Relaxed crystal structures

Hg2CdSe2I2 (P-4m2), relaxed in r2SCAN+rVV10:
{"group": "P-4m2", "cell": {"a": 4.354, "c": 12.454}, "sites": [["Cd", "1a", 0, 0, 0], ["Se", "2g", 0, 0.5, 0.1202], ["Hg", "2f", 0.5, 0.5, 0.2422], ["I", "2g", 0, 0.5, 0.6131]]}

Hg2InSe3I (P1), relaxed in r2SCAN+rVV10:
{"group": "P1", "cell": {"a": 5.986, "b": 6.027, "c": 7.381, "alpha": 64.09, "beta": 65.62, "gamma": 87.88}, "sites": [["In", "1a", 0, 0, 0], ["I", "1a", 0.1343, 0.1397, 0.2642], ["Se", "1a", 0.5868, 0.6895, 0.276], ["Se", "1a", 0.3667, 0.8793, 0.7372], ["Se", "1a", 0.9419, 0.4233, 0.7191], ["Hg", "1a", 0.6017, 0.5794, 0.9698], ["Hg", "1a", 0.6704, 0.2877, 0.5719]]}

Hg3InSe4Br (P1), relaxed in r2SCAN+rVV10:
{"group": "P1", "cell": {"a": 7.369, "b": 7.285, "c": 5.897, "alpha": 66.62, "beta": 65.59, "gamma": 80.69}, "sites": [["Br", "1a", 0.013, 0.037, 0.005], ["In", "1a", 0.1307, 0.3418, 0.05], ["Hg", "1a", 0.891, 0.6785, 0.582], ["Hg", "1a", 0.378, 0.9017, 0.519], ["Hg", "1a", 0.6632, 0.1603, 0.7176], ["Se", "1a", 0.2473, 0.5805, 0.5468], ["Se", "1a", 0.8078, 0.4789, 0.3234], ["Se", "1a", 0.5649, 0.8017, 0.853], ["Se", "1a", 0.4409, 0.2572, 0.1648]]}

Hg2InSe3Br (P1), relaxed in r2SCAN+rVV10:
{"group": "P1", "cell": {"a": 5.94, "b": 5.922, "c": 7.232, "alpha": 64.54, "beta": 65.43, "gamma": 88.05}, "sites": [["In", "1a", 0, 0, 0], ["Br", "1a", 0.1276, 0.1466, 0.2413], ["Se", "1a", 0.5798, 0.6897, 0.2755], ["Se", "1a", 0.3593, 0.8694, 0.7292], ["Se", "1a", 0.9476, 0.4237, 0.7055], ["Hg", "1a", 0.6014, 0.5783, 0.962], ["Hg", "1a", 0.6698, 0.2757, 0.5668]]}

Hg3In2Se5I2 (P1), relaxed in r2SCAN+rVV10:
{"group": "P1", "cell": {"a": 7.339, "b": 7.389, "c": 7.24, "alpha": 99.28, "beta": 99.6, "gamma": 99.8}, "sites": [["In", "1a", 0.143, 0.571, 0.286], ["In", "1a", 0.8749, 0.4168, 0.7196], ["Hg", "1a", 0.7695, 0.8527, 0.46], ["Hg", "1a", 0.3035, 0.1344, 0.6361], ["Hg", "1a", 0.4252, 0.6569, 0.8587], ["I", "1a", 0.2786, 0.241, 0.2497], ["I", "1a", 0.6974, -0.0262, 0.1098], ["Se", "1a", 0.8151, 0.5015, 0.3818], ["Se", "1a", 0.4056, 0.8056, 0.5389], ["Se", "1a", 0.9804, 0.1006, 0.7427], ["Se", "1a", 0.5797, 0.3705, 0.8751], ["Se", "1a", 0.1042, 0.6957, 0.9678]]}

Hg2InSe3I (P21), relaxed in r2SCAN+rVV10:
{"group": "P2_1", "cell": {"a": 8.463, "b": 5.974, "c": 9.544, "beta": 117.39}, "sites": [["In", "2a", 0.184, 0, 0.6237], ["Hg", "2a", 0.2943, 0.5055, 0.4024], ["Hg", "2a", 0.4562, 0.025, 0.0952], ["I", "2a", 0.1714, 0.2588, 0.1138], ["Se", "2a", 0.2642, 0.7436, 0.8666], ["Se", "2a", 0.4514, 0.2402, 0.6432], ["Se", "2a", 0.0381, 0.7912, 0.3532]]}

Hg2InSe3I (P21), relaxed in r2SCAN:
{"group": "P2_1", "cell": {"a": 8.54, "b": 6.047, "c": 9.673, "beta": 117.37}, "sites": [["In", "2a", 0.184, 0, 0.6228], ["Hg", "2a", 0.2991, 0.5051, 0.3998], ["Hg", "2a", 0.4561, 0.0248, 0.0962], ["I", "2a", 0.1735, 0.2551, 0.1173], ["Se", "2a", 0.2693, 0.7499, 0.8663], ["Se", "2a", 0.4479, 0.2421, 0.6415], ["Se", "2a", 0.0424, 0.7833, 0.3593]]}

Hg2InSe3I (C2/m), relaxed in r2SCAN+rVV10:
{"group": "C2/m", "cell": {"a": 20.52, "b": 7.759, "c": 7.035, "beta": 134.18}, "sites": [["In", "4i", 0.0609, 0, -0.0837], ["Se", "4g", 0, 0.2585, 0], ["Se", "4i", 0.2381, 0, 0.3929], ["Se", "4i", 0.1068, 0, 0.6275], ["Hg", "8j", 0.3253, 0.2304, 0.388], ["I", "4i", 0.3741, 0, 0.1452]]}

Hg2InSe3I (P1), relaxed in r2SCAN+rVV10:
{"group": "P1", "cell": {"a": 7.312, "b": 7.321, "c": 8.476, "alpha": 89.59, "beta": 74.15, "gamma": 99.35}, "sites": [["In", "1a", 0.5, 0.25, 0.625], ["In", "1a", 0.0019, 0.5038, 0.7554], ["Hg", "1a", -0.0399, 0.5035, 0.2428], ["Hg", "1a", 0.5085, 0.7248, 0.4], ["Hg", "1a", -0.0007, 0.0176, 0.5326], ["Hg", "1a", 0.4543, 0.6806, 0.9095], ["I", "1a", 0.1399, 0.1783, 0.2086], ["I", "1a", 0.6416, 0.9378, 0.0952], ["Se", "1a", 0.5868, 0.3944, 0.3311], ["Se", "1a", 0.1136, 0.6852, 0.4721], ["Se", "1a", 0.6138, 0.9282, 0.6226], ["Se", "1a", 0.1263, 0.1883, 0.7628], ["Se", "1a", 0.6273, 0.3948, 0.8643], ["Se", "1a", 0.0992, 0.7215, 0.9709]]}
